Relaxed structures: I41/amd YVO4(110) on Fm-3m ScN(100)

2 cells of YVO4(110) on 6 of ScN(100), with [001] along [011]; the film is strained by +1.4% and −4.9% in the plane and +3.1% along its normal. The learned potential PET-MAD placed the film on the substrate, for up to three pairs of terminations. DFT then relaxed up to 6 Å on each side of the interface, with the rest of the substrate held and the rest of the film rigid, and the same atoms of each slab alone.

The strained slab of I41/amd YVO4(110) alone (64 O, 16 V and 16 Y atoms), relaxed in r2SCAN+rVV10:
96
Lattice="6.3688 0 0 0 9.5532 0 0 0 33.6" pbc="T T F"
O 2.83 2.423 6.789
O 0.347 3.939 6.772
O 6.013 7.199 6.789
O 3.529 8.714 6.771
V 1.59 3.193 7.649
V 4.773 7.969 7.649
Y 4.774 3.193 7.831
Y 1.589 7.97 7.831
O 0.513 2.211 8.62
O 2.671 4.198 8.594
O 3.698 6.987 8.62
O 5.855 8.975 8.593
O 4.284 1.748 9.426
O 5.263 4.647 9.417
O 1.1 6.525 9.426
O 2.078 9.424 9.417
V 3.182 0.804 10.333
Y 6.366 0.804 10.3
Y 3.182 5.581 10.3
V 6.366 5.581 10.334
O 2.091 1.712 11.264
O 1.09 4.663 11.254
O 5.275 6.488 11.264
O 4.274 9.44 11.254
O 5.865 2.272 11.992
O 3.682 4.109 11.989
O 2.681 7.049 11.992
O 0.497 8.885 11.989
Y 1.59 3.192 12.918
V 4.774 3.192 12.927
V 1.589 7.969 12.927
Y 4.774 7.968 12.918
O 3.663 2.296 13.868
O 5.888 4.089 13.868
O 0.478 7.072 13.868
O 2.703 8.865 13.868
O 1.113 1.702 14.564
O 2.071 4.686 14.559
O 4.297 6.478 14.564
O 5.255 9.462 14.559
Y 3.184 0.804 15.511
V 6.367 0.804 15.503
Y 0 5.58 15.511
V 3.182 5.58 15.503
O 5.265 1.675 16.467
O 4.282 4.705 16.465
O 2.081 6.452 16.467
O 1.097 9.482 16.465
O 2.69 2.318 17.142
O 0.487 4.064 17.142
O 5.874 7.095 17.142
O 3.671 8.841 17.142
V 1.589 3.192 18.105
Y 4.774 3.192 18.096
Y 1.59 7.968 18.096
V 4.774 7.969 18.105
O 0.478 2.296 19.046
O 2.703 4.089 19.046
O 3.663 7.072 19.046
O 5.888 8.865 19.046
O 4.297 1.702 19.742
O 5.255 4.686 19.738
O 1.113 6.478 19.742
O 2.071 9.462 19.738
Y 0 0.804 20.69
V 3.182 0.804 20.681
Y 3.184 5.58 20.69
V 6.367 5.58 20.681
O 2.086 1.713 21.619
O 1.093 4.664 21.613
O 5.27 6.49 21.619
O 4.277 9.44 21.613
O 3.672 4.096 22.35
O 0.487 8.873 22.35
O 5.875 2.278 22.357
O 2.691 7.055 22.357
Y 1.591 3.193 23.316
V 4.775 3.193 23.27
V 1.591 7.97 23.27
Y 4.775 7.969 23.316
O 3.679 2.258 24.188
O 5.874 4.137 24.178
O 0.495 7.035 24.188
O 2.69 8.914 24.178
O 1.094 1.803 25.023
O 2.093 4.596 25.009
O 4.278 6.579 25.023
O 5.278 9.373 25.009
Y 3.186 0.802 25.767
Y 0.002 5.578 25.767
V 0 0.805 25.972
V 3.185 5.581 25.972
O 1.234 0.029 26.833
O 5.133 1.566 26.843
O 4.418 4.806 26.833
O 1.948 6.343 26.843
